Relaxed structures from a DFT study of interstitial O near the interface of amorphous HfO2 on amorphous InGaZnO4

They can include metastable forms and reference structures, such as a clean host or a free molecule. Learned potentials proposed many of the starting structures, and made any amorphous part.

A periodic cell (Ga20Hf40In20O161Zn20, net moment 2 μB), relaxed in r2SCAN:
261
Lattice="11 0 0 0 11 0 0 0 26.3517" pbc="T T T"
O 7.896 1.037 0.051
O 6.071 8.4 0.088
In 1.735 9.329 0.222
O 4.378 5.721 0.44
O 5.201 0.09 0.462
Ga 0.865 4.354 0.722
O 3.443 8.275 0.673
In 9.541 2.167 0.902
O 10.373 5.606 0.868
Zn 5.24 2.032 1.002
O 0.217 7.974 1.114
O 7.625 9.778 1.53
Zn 6.986 7.5 1.582
O 7.183 5.426 1.693
In 4.846 9.569 1.811
In 9.706 9.582 1.848
O 0.759 10.299 1.84
In 1.886 1.047 1.917
Zn 7.275 0.602 2.039
O 0.761 2.85 1.986
O 1.842 5.38 1.983
O 3.669 2.146 2.193
Ga 8.999 5.511 2.219
In 3.646 6.599 2.225
O 6.666 2.424 2.326
O 8.793 7.461 2.28
Ga 0.655 6.783 2.468
O 9.275 0.829 2.62
O 9.233 3.661 2.638
O 5.373 7.752 2.773
O 3.214 10.443 2.833
Zn 2.944 3.774 2.862
Zn 6.217 4.195 2.921
O 1.99 7.833 3.127
O 4.516 4.853 3.438
O 5.855 10.877 3.353
O 10.459 5.935 3.626
Ga 1.625 9.618 3.573
Zn 4.23 0.933 3.718
In 0.101 3.85 3.799
Zn 8.172 2.437 3.863
O 10.342 9.283 3.91
O 1.237 0.607 4.093
O 7.677 5.976 4.523
In 9.129 7.6 4.502
In 10.202 0.36 4.59
O 1.997 3.984 4.554
In 5.798 7.179 4.744
Ga 6.85 10.376 4.789
O 3.678 6.786 4.899
O 7.302 8.651 4.947
O 6.758 3.261 5.001
O 8.171 0.676 5.186
O 10.162 2.604 5.156
O 3.73 1.736 5.386
O 2.072 9.412 5.433
In 3.662 4.768 5.52
Ga 7.267 4.789 5.876
In 2.029 0.603 6.1
Zn 5.427 2.145 6.062
Ga 3 7.965 6.09
O 5.959 0.084 6.249
O 5.641 5.581 6.285
O 9.921 7.494 6.454
O 10.973 10.734 6.482
O 4.769 8.437 6.647
Zn 0.404 8.782 6.728
Ga 10.602 2.99 6.913
Ga 7.732 0.925 7.059
O 0.093 4.715 7.261
O 1.823 7.361 7.348
O 8.341 4.827 7.372
Ga 4.907 10.108 7.413
O 3.289 4.411 7.527
Ga 9.778 6.021 7.499
O 0.982 1.898 7.589
O 6.467 2.195 7.696
Zn 5.58 6.944 7.685
O 3.183 10.705 7.696
O 9.176 2.116 7.762
O 8.494 10.502 7.934
Zn 1.738 5.529 8.02
In 10.385 0.328 8.457
O 7.202 7.219 8.663
O 0.66 9.486 8.758
In 7.771 3.399 8.935
O 5.837 10.383 8.933
Zn 2.019 2.281 9.124
Ga 4.194 4.499 9.219
O 4.481 6.413 9.153
O 10.343 6.489 9.239
In 7.598 9.153 9.19
Ga 2.42 9.999 9.258
Zn 5.439 1.303 9.405
O 3.923 2.648 9.538
Ga 10.977 8.176 9.882
O 6.089 4.467 9.967
O 2.393 5.32 10.02
O 3.66 8.897 10.045
O 2.053 0.481 10.213
O 7.047 1.948 10.345
O 9.912 0.807 10.409
Ga 3.16 7.078 10.437
O 9.354 8.801 10.409
In 6.305 6.58 10.521
O 9.048 3.879 10.556
Ga 9.661 5.598 10.719
O 1.327 2.741 10.926
O 1.415 7.801 10.966
O 6.543 8.76 11.044
O 4.882 0.544 11.186
Ga 4.925 9.72 11.229
Zn 0.526 0.623 11.471
In 8.095 0.6 11.473
In 3.321 1.826 11.549
Ga 1.708 4.398 11.594
O 8.184 6.308 11.582
Zn 6.672 3.346 11.713
O 4.517 6.701 11.741
O 0.018 5.195 11.894
O 3.489 3.937 12.126
In 8.697 8.268 12.373
In 9.786 3.214 12.484
O 0.723 10.055 12.634
Ga 1.164 8.31 12.847
O 8.88 10.266 12.804
O 7.897 2.157 12.938
Ga 4.42 5.293 12.878
O 4.239 9.345 12.944
O 6.149 4.544 13.14
O 10.829 1.598 13.17
O 6.718 10.656 13.211
O 10.498 7.509 13.288
O 2.75 1.148 13.417
O 2.111 6.752 13.422
O 1.222 3.963 13.627
Zn 7.724 5.773 13.697
O 7.244 7.644 13.717
Zn 5.856 8.893 13.868
Zn 10.397 10.711 13.925
O 9.41 4.654 13.973
Hf 0.302 5.768 14.112
Zn 3.125 10.383 14.132
Hf 1.409 2.175 14.48
Hf 7.22 1.041 14.712
O 4.292 5.609 14.711
O 1.882 8.872 14.799
O 5.534 2.321 15.152
Hf 3.098 7.271 15.28
O 8.802 10.973 15.347
Hf 5.646 4.303 15.427
O 0.548 0.31 15.499
O 4.886 8.334 15.478
O 7.345 5.239 15.644
O 8.36 2.475 15.749
O 1.712 5.799 15.798
O 2.811 2.667 15.926
O 0.042 2.805 15.95
O 10.254 6.05 15.882
O 5.949 10.906 15.896
O 3.175 10.828 16.077
Hf 9.193 4.323 16.169
Hf 9.867 1.189 16.524
Hf 4.425 1.284 16.601
Hf 1.307 9.78 16.706
O 7.567 7.881 16.926
O 10.823 8.288 17.132
Hf 6.023 9.174 17.069
O 2.463 7.915 17.178
O 5.384 4.397 17.365
Hf 0.633 6.45 17.416
Hf 1.713 3.343 17.545
O 10.877 4.382 17.665
O 10.293 10.624 17.787
O 8.312 4.659 17.953
O 5.157 7.55 18.047
O 5.837 1.573 18.073
Hf 6.785 6.145 18.149
Hf 9.037 8.728 18.133
O 9.268 1.97 18.318
O 3.43 2.308 18.335
O 7.546 10.127 18.338
O 2.119 10.31 18.413
O 2.107 5.164 18.557
O 4.898 10.103 18.583
O 0.949 1.986 18.741
Hf 3.509 8.566 19.039
Hf 5.217 3.297 19.178
Hf 9.799 3.756 19.284
O 10.591 6.216 19.316
O 8.136 7.207 19.262
Hf 6.28 0.325 19.732
Hf 9.825 0.441 19.66
Hf 2.561 0.86 19.746
O 5.834 5.351 19.724
O 1.661 7.809 19.723
O 9.997 9.125 19.929
O 6.826 2.56 20.212
O 4.556 1.314 20.428
Hf 1.371 5.801 20.363
O 8.623 4.769 20.518
O 8.142 0.104 20.728
O 0.575 0.225 20.693
O 0.383 4.088 20.725
O 4.256 7.655 20.693
O 2.973 9.961 20.659
O 9.708 2.208 20.785
O 4.151 3.878 20.803
Hf 9.261 6.646 20.933
Hf 0.801 9.151 21.072
O 2.274 2.069 21.412
O 6 9.98 21.469
Hf 4.669 5.766 21.585
Hf 7.537 3.595 21.78
O 0.144 7.067 21.763
Hf 0.385 2.307 21.901
O 7.949 7.843 21.87
O 2.538 5.955 21.98
Hf 4.129 2.375 22.337
O 6.503 5.25 22.292
Hf 4.191 9.253 22.278
Hf 7.917 9.801 22.338
O 10.101 9.595 22.549
O 2.091 8.701 22.63
O 4.017 0.255 22.857
O 6.168 2.458 22.906
O 8.934 5.607 22.857
O 5.098 7.416 23.113
O 4.153 4.322 23.219
O 8.73 2.909 23.277
O 0.608 0.856 23.464
O 0.419 3.447 23.548
Hf 1.528 6.971 23.452
Hf 7.245 6.754 23.573
O 8.517 0.152 23.961
O 7.276 8.802 24.083
O 3.272 2.157 24.317
Hf 9.685 4.439 24.378
Hf 10.393 10.448 24.366
O 3.968 9.288 24.527
O 6.123 0.326 24.565
Hf 7.324 1.999 24.58
O 0.083 6.045 24.599
O 2.945 6.348 24.706
Hf 4.126 0.266 24.877
O 5.896 5.851 24.894
O 0.601 8.653 24.882
Hf 1.205 2.076 25.02
Hf 3.993 4.354 25.183
O 8.488 6.37 25.252
Hf 4.572 7.42 25.325
O 8.232 3.611 25.634
O 5.567 3.079 25.745
Hf 7.258 10.027 25.77
O 10.794 0.811 25.927
O 10.738 3.343 25.934
Hf 10.15 7.3 25.866
O 9.293 9.277 25.896
O 2.253 3.707 26.022
O 2.383 0.405 26.116
Zn 6.817 4.812 26.257

A periodic cell (Ga20Hf40In20O161Zn20, charge +1, net moment 1 μB), relaxed in r2SCAN:
261
Lattice="11 0 0 0 11 0 0 0 26.3517" pbc="T T T"
O 7.885 1.021 0.071
O 6.084 8.404 0.095
In 1.743 9.331 0.211
O 4.386 5.73 0.443
O 5.208 0.098 0.462
Ga 0.884 4.364 0.724
O 3.45 8.28 0.674
In 9.534 2.194 0.889
O 10.386 5.616 0.876
Zn 5.232 2.048 0.988
O 0.226 7.984 1.109
O 7.622 9.797 1.546
Zn 6.986 7.488 1.581
O 7.191 5.423 1.699
In 4.848 9.572 1.804
In 9.724 9.595 1.832
O 0.776 10.308 1.837
In 1.895 1.059 1.907
Zn 7.265 0.616 2.014
O 0.779 2.865 1.993
O 1.853 5.39 1.989
O 3.679 2.158 2.187
Ga 9.011 5.522 2.223
In 3.658 6.603 2.233
O 6.686 2.43 2.3
O 8.794 7.48 2.256
Ga 0.668 6.796 2.464
O 9.26 0.844 2.615
O 9.246 3.673 2.64
O 5.386 7.764 2.774
O 3.236 10.456 2.837
Zn 2.948 3.778 2.872
Zn 6.233 4.195 2.94
O 2.001 7.844 3.128
O 5.89 10.911 3.342
O 4.525 4.85 3.438
O 10.46 5.957 3.621
Ga 1.644 9.63 3.566
Zn 4.246 0.949 3.706
In 0.116 3.869 3.798
Zn 8.205 2.445 3.867
O 10.343 9.3 3.894
O 1.248 0.62 4.085
O 7.687 6.005 4.51
In 9.141 7.622 4.498
In 10.216 0.371 4.578
O 2.006 4.003 4.567
In 5.814 7.208 4.751
Ga 6.87 10.402 4.793
O 3.699 6.8 4.887
O 7.319 8.677 4.943
O 6.775 3.291 4.966
O 8.194 0.694 5.202
O 10.188 2.62 5.164
O 3.749 1.749 5.372
O 2.096 9.431 5.424
In 3.679 4.785 5.522
Ga 7.283 4.815 5.859
Zn 5.442 2.166 6.046
In 2.05 0.616 6.085
Ga 3.019 7.981 6.076
O 5.974 0.1 6.255
O 5.657 5.597 6.284
O 9.94 7.513 6.447
O 10.988 10.723 6.46
O 4.785 8.453 6.645
Zn 0.432 8.777 6.734
Ga 10.628 3.014 6.922
Ga 7.746 0.956 7.071
O 0.106 4.734 7.312
O 1.848 7.375 7.338
O 8.363 4.862 7.353
Ga 4.911 10.126 7.411
O 3.304 4.424 7.531
Ga 9.8 6.058 7.512
O 1.004 1.898 7.593
O 6.479 2.237 7.668
Zn 5.577 6.955 7.693
O 3.184 10.719 7.696
O 9.196 2.14 7.763
Zn 1.765 5.552 8.029
O 8.486 10.56 8.016
In 10.428 0.337 8.403
O 7.212 7.237 8.651
O 0.666 9.489 8.772
In 7.776 3.46 8.898
O 5.813 10.406 8.95
Zn 2.02 2.249 9.159
Ga 4.205 4.504 9.217
O 4.486 6.419 9.168
In 7.576 9.165 9.219
O 10.343 6.555 9.258
Ga 2.433 9.987 9.251
Zn 5.445 1.318 9.416
O 3.932 2.648 9.555
O 6.096 4.473 9.966
O 2.406 5.332 10.046
Ga 10.971 8.235 9.953
O 3.671 8.89 10.037
O 2.124 0.442 10.273
O 7.076 1.987 10.278
O 10.111 0.837 10.368
O 9.085 3.844 10.544
In 6.309 6.583 10.517
Ga 3.164 7.09 10.476
O 9.342 8.89 10.472
Ga 9.686 5.573 10.693
O 1.35 2.721 10.948
O 1.42 7.847 11.029
O 6.51 8.726 11.039
Ga 4.931 9.738 11.216
O 4.979 0.574 11.257
In 8.318 0.756 11.285
O 8.205 6.284 11.526
Zn 0.639 0.547 11.559
In 3.367 1.816 11.578
Ga 1.727 4.385 11.596
Zn 6.699 3.337 11.699
O 4.524 6.684 11.767
O 0.031 5.174 11.886
O 3.479 3.904 12.183
In 8.733 8.204 12.38
In 9.89 3.227 12.484
O 0.255 9.896 12.566
O 8.266 10.272 12.743
O 7.9 2.098 12.9
Ga 4.443 5.262 12.88
Ga 1.099 8.294 12.923
O 4.29 9.34 12.923
O 6.161 4.502 13.143
O 10.764 1.513 13.165
O 2.63 1.006 13.347
O 10.46 7.419 13.338
O 2.074 6.695 13.437
O 6.965 10.445 13.39
O 1.147 3.865 13.621
Zn 7.75 5.707 13.692
O 7.321 7.561 13.729
Zn 5.811 8.62 13.813
O 9.403 4.6 13.987
Zn 10.242 10.69 13.956
Hf 0.304 5.702 14.14
Zn 3.269 10.338 14.183
Hf 1.388 2.078 14.499
Hf 7.21 1.093 14.712
O 4.299 5.607 14.707
O 1.869 8.872 14.721
O 5.507 2.321 15.138
Hf 3.069 7.237 15.268
O 8.832 10.977 15.275
Hf 5.636 4.301 15.443
O 0.544 0.299 15.513
O 4.828 8.312 15.48
O 7.342 5.209 15.658
O 8.327 2.442 15.78
O 1.709 5.743 15.818
O 2.79 2.618 15.902
O 0.01 2.787 15.941
O 10.247 6.016 15.899
O 5.943 10.915 15.86
O 3.176 10.8 16.083
Hf 9.184 4.304 16.194
Hf 9.864 1.178 16.535
Hf 4.427 1.262 16.61
Hf 1.291 9.761 16.703
O 7.546 7.87 16.92
Hf 5.997 9.159 17.034
O 2.434 7.908 17.147
O 10.805 8.271 17.123
O 5.363 4.398 17.374
Hf 0.622 6.436 17.429
Hf 1.712 3.334 17.533
O 10.874 4.357 17.674
O 10.271 10.607 17.779
O 8.305 4.649 17.972
O 5.844 1.577 18.062
O 5.155 7.553 18.062
Hf 9.016 8.719 18.129
Hf 6.775 6.145 18.159
O 9.269 1.963 18.323
O 3.428 2.301 18.321
O 7.525 10.12 18.316
O 2.088 10.294 18.408
O 4.872 10.118 18.539
O 2.105 5.149 18.56
O 0.951 1.97 18.723
Hf 3.508 8.557 19.034
Hf 5.21 3.29 19.18
Hf 9.799 3.75 19.299
O 10.59 6.195 19.32
O 8.135 7.199 19.261
Hf 6.276 0.317 19.715
Hf 9.824 0.429 19.662
Hf 2.558 0.85 19.735
O 5.833 5.342 19.734
O 1.661 7.792 19.707
O 9.995 9.114 19.923
O 6.821 2.55 20.209
O 4.553 1.311 20.414
Hf 1.376 5.786 20.366
O 8.63 4.766 20.539
O 2.975 9.952 20.644
O 8.136 0.093 20.714
O 0.575 0.215 20.691
O 0.389 4.073 20.728
O 4.25 7.652 20.694
O 9.707 2.194 20.791
O 4.142 3.875 20.804
Hf 9.263 6.649 20.939
Hf 0.804 9.139 21.058
O 2.274 2.056 21.401
O 5.994 9.977 21.456
Hf 4.669 5.764 21.588
Hf 7.523 3.589 21.773
O 0.149 7.069 21.759
Hf 0.387 2.293 21.899
O 7.94 7.844 21.864
O 2.537 5.953 21.985
Hf 4.122 2.37 22.331
O 6.506 5.247 22.297
Hf 4.191 9.246 22.27
Hf 7.913 9.801 22.332
O 10.087 9.603 22.547
O 2.089 8.703 22.623
O 4.013 0.249 22.85
O 6.16 2.449 22.907
O 8.946 5.633 22.869
O 5.101 7.415 23.113
O 4.155 4.321 23.218
O 8.709 2.925 23.282
O 0.612 0.851 23.468
O 0.41 3.441 23.545
Hf 1.529 6.974 23.451
Hf 7.248 6.752 23.572
O 8.509 0.156 23.973
O 7.281 8.799 24.083
O 3.269 2.154 24.31
Hf 9.691 4.438 24.378
Hf 10.392 10.452 24.363
O 3.966 9.286 24.529
O 6.119 0.322 24.56
Hf 7.308 2.003 24.577
O 0.085 6.048 24.602
O 2.949 6.351 24.707
Hf 4.121 0.265 24.867
O 5.899 5.849 24.896
O 0.595 8.659 24.879
Hf 1.206 2.083 25.02
Hf 4.003 4.361 25.18
O 8.484 6.356 25.269
Hf 4.573 7.421 25.325
O 5.58 3.08 25.73
O 8.253 3.586 25.661
Hf 7.256 10.026 25.755
O 10.783 0.827 25.927
O 10.756 3.361 25.937
Hf 10.149 7.298 25.87
O 9.289 9.282 25.911
O 2.269 3.706 26.024
O 2.382 0.409 26.112
Zn 6.844 4.82 26.252

A periodic cell (Ga20Hf40In20O161Zn20), relaxed in r2SCAN:
261
Lattice="11 0 0 0 11 0 0 0 26.3517" pbc="T T T"
O 7.866 1.047 0.053
O 6.05 8.401 0.109
In 1.725 9.317 0.229
O 4.38 5.712 0.44
O 5.18 0.089 0.457
Ga 0.877 4.348 0.711
O 3.436 8.268 0.671
In 9.522 2.179 0.877
O 10.385 5.61 0.894
Zn 5.238 2.028 0.988
O 0.208 7.975 1.116
O 7.628 9.784 1.534
Zn 6.982 7.512 1.599
O 7.183 5.438 1.693
In 4.842 9.571 1.814
O 0.745 10.305 1.843
In 1.883 1.053 1.894
In 9.697 9.574 1.855
O 0.76 2.855 1.978
O 1.846 5.374 1.986
Zn 7.27 0.607 2.059
O 3.661 2.162 2.184
Ga 8.996 5.526 2.238
In 3.643 6.605 2.214
O 6.627 2.433 2.344
O 8.791 7.469 2.306
Ga 0.651 6.777 2.465
O 9.259 0.874 2.639
O 9.229 3.676 2.634
O 5.363 7.758 2.788
O 3.203 10.458 2.819
Zn 2.949 3.778 2.892
Zn 6.191 4.216 2.896
O 1.983 7.836 3.127
O 5.847 10.871 3.386
O 4.508 4.88 3.462
O 10.463 5.944 3.644
Ga 1.619 9.627 3.563
Zn 4.233 0.95 3.701
Zn 8.155 2.461 3.836
In 0.105 3.857 3.78
O 10.335 9.309 3.923
O 1.228 0.642 4.083
O 7.672 6.003 4.53
In 9.131 7.618 4.519
In 10.201 0.393 4.588
O 1.993 4.001 4.582
In 5.795 7.199 4.759
Ga 6.845 10.394 4.825
O 3.675 6.823 4.931
O 6.781 3.281 5.018
O 7.3 8.668 4.982
O 8.179 0.688 5.218
O 10.185 2.655 5.184
O 3.748 1.753 5.38
O 2.082 9.458 5.416
In 3.648 4.811 5.546
Ga 7.271 4.82 5.882
In 2.033 0.639 6.073
Zn 5.444 2.168 6.05
Ga 2.998 8.021 6.099
O 5.976 0.102 6.306
O 5.644 5.608 6.315
O 9.912 7.543 6.481
O 10.976 10.76 6.494
O 4.764 8.463 6.691
Zn 0.391 8.821 6.77
Ga 10.628 3.084 6.925
Ga 7.756 0.984 7.072
O 0.071 4.794 7.417
O 8.345 4.897 7.384
O 1.82 7.466 7.379
Ga 4.886 10.138 7.442
O 1 1.952 7.574
O 3.273 4.54 7.569
Ga 9.754 6.121 7.59
O 6.483 2.252 7.688
Zn 5.567 6.967 7.723
O 3.156 10.735 7.688
O 9.204 2.18 7.76
Zn 1.731 5.65 8.085
O 8.481 10.606 8.057
In 10.416 0.414 8.443
O 7.223 7.262 8.666
O 0.603 9.551 8.838
In 7.811 3.474 8.92
O 5.775 10.39 9.003
Zn 2.022 2.313 9.115
Ga 4.205 4.556 9.249
In 7.583 9.187 9.236
Ga 2.388 10.018 9.237
O 4.531 6.452 9.264
O 10.272 6.688 9.332
Zn 5.538 1.377 9.382
O 3.956 2.688 9.454
O 6.117 4.479 9.999
O 3.642 8.916 9.99
O 2.368 5.45 10.069
Ga 10.912 8.349 10.079
O 2.143 0.495 10.252
O 7.19 1.957 10.272
O 10.112 0.946 10.418
In 6.352 6.598 10.543
Ga 3.161 7.157 10.539
O 9.041 3.97 10.579
O 9.281 9.046 10.594
Ga 9.65 5.694 10.778
O 1.41 2.778 10.93
O 1.4 7.921 11.095
O 6.508 8.776 11.065
Ga 4.938 9.84 11.076
O 5.036 0.668 11.215
In 8.322 0.642 11.361
In 3.426 1.914 11.443
Zn 0.658 0.559 11.563
Ga 1.727 4.445 11.622
O 8.2 6.438 11.613
Zn 6.768 3.339 11.694
O 0.013 5.2 11.907
O 4.569 6.786 11.877
O 3.552 4.022 11.99
In 9.874 3.214 12.437
In 8.615 8.45 12.553
O 0.204 9.905 12.57
O 4.308 9.43 12.775
O 7.927 2.162 12.884
Ga 4.49 5.257 12.874
Ga 1.038 8.306 12.984
O 8.076 10.501 13.031
O 6.204 4.536 13.136
O 10.787 1.553 13.196
O 2.287 0.515 13.259
O 10.392 7.434 13.364
O 3.324 1.587 13.533
O 2.023 6.67 13.453
Zn 5.56 8.222 13.452
O 1.222 3.882 13.57
Zn 7.792 5.781 13.691
O 7.252 7.614 13.845
O 9.403 4.581 13.979
Zn 10.263 10.733 13.972
Hf 0.244 5.679 14.129
Zn 3.404 10.094 14.28
Hf 1.469 2.079 14.468
Hf 7.426 0.976 14.63
O 4.267 5.516 14.704
O 1.814 8.802 14.767
O 5.697 2.279 15.093
Hf 2.978 7.094 15.287
O 4.671 8.253 15.287
Hf 5.686 4.248 15.398
O 8.965 10.894 15.411
O 0.657 0.298 15.545
O 8.456 2.366 15.716
O 7.357 5.214 15.662
O 6.077 10.833 15.708
O 1.651 5.617 15.846
O 2.871 2.633 15.901
O 0.139 2.789 15.909
O 10.209 6.008 15.901
O 3.343 10.739 16.08
Hf 9.182 4.276 16.194
Hf 4.512 1.286 16.509
Hf 10.016 1.172 16.586
Hf 1.268 9.716 16.734
Hf 5.817 9.049 16.77
O 7.495 8.066 16.924
O 2.379 7.835 17.148
O 10.779 8.248 17.145
O 5.384 4.284 17.332
Hf 1.749 3.349 17.488
Hf 0.584 6.4 17.453
O 10.861 4.326 17.649
O 10.453 10.596 17.837
O 5.061 7.395 17.875
O 5.824 1.462 18.032
O 8.29 4.626 17.959
Hf 9.017 8.758 18.144
Hf 6.724 6.108 18.15
O 9.316 1.991 18.305
O 3.453 2.285 18.291
O 2.227 10.245 18.357
O 5.094 9.903 18.53
O 1.005 1.944 18.634
O 2.093 5.148 18.562
O 7.941 10.408 18.573
Hf 3.524 8.489 19.01
Hf 5.2 3.213 19.15
O 8.094 7.185 19.195
Hf 9.802 3.796 19.311
O 10.57 6.113 19.32
Hf 9.641 0.436 19.645
Hf 2.54 0.836 19.677
O 5.82 5.295 19.698
O 1.645 7.766 19.694
Hf 6.289 0.244 19.753
O 9.957 8.898 19.986
O 6.829 2.499 20.153
O 4.545 1.263 20.377
Hf 1.371 5.763 20.383
O 8.612 4.792 20.549
O 0.482 0.166 20.614
O 2.979 9.919 20.614
O 0.416 4.022 20.714
O 4.251 7.587 20.651
O 9.66 2.218 20.772
O 4.152 3.824 20.791
O 8.09 0.174 20.933
Hf 9.246 6.708 20.911
Hf 0.775 9.119 21.042
O 2.252 1.989 21.375
O 5.969 9.916 21.443
Hf 4.665 5.713 21.59
Hf 7.521 3.527 21.73
O 0.152 7.016 21.756
Hf 0.363 2.233 21.868
O 7.879 7.827 21.856
O 2.541 5.926 21.991
Hf 4.109 2.325 22.315
O 6.506 5.194 22.284
Hf 4.166 9.216 22.25
Hf 7.882 9.777 22.398
O 2.066 8.683 22.602
O 10.057 9.543 22.571
O 4.012 0.214 22.835
O 6.144 2.409 22.867
O 8.956 5.66 22.871
O 5.078 7.379 23.088
O 4.143 4.282 23.211
O 8.687 2.906 23.268
O 0.597 0.811 23.447
O 0.389 3.395 23.512
Hf 1.522 6.958 23.456
Hf 7.241 6.718 23.558
O 8.504 0.114 24.011
O 7.248 8.754 24.12
O 3.247 2.111 24.287
Hf 9.679 4.423 24.348
Hf 10.386 10.417 24.371
O 3.948 9.258 24.509
O 6.11 0.298 24.555
Hf 7.287 1.994 24.581
O 0.088 6.018 24.607
O 2.946 6.334 24.705
Hf 4.111 0.235 24.861
O 5.885 5.83 24.883
O 0.602 8.626 24.882
Hf 1.19 2.065 24.995
Hf 4.003 4.348 25.177
O 8.476 6.336 25.275
Hf 4.575 7.414 25.318
O 8.239 3.594 25.633
O 5.567 3.053 25.712
Hf 7.26 10.022 25.787
O 10.778 0.816 25.915
O 10.744 3.355 25.919
Hf 10.145 7.274 25.869
O 9.292 9.252 25.905
O 2.26 3.686 26.005
O 2.368 0.384 26.105
Zn 6.869 4.848 26.241
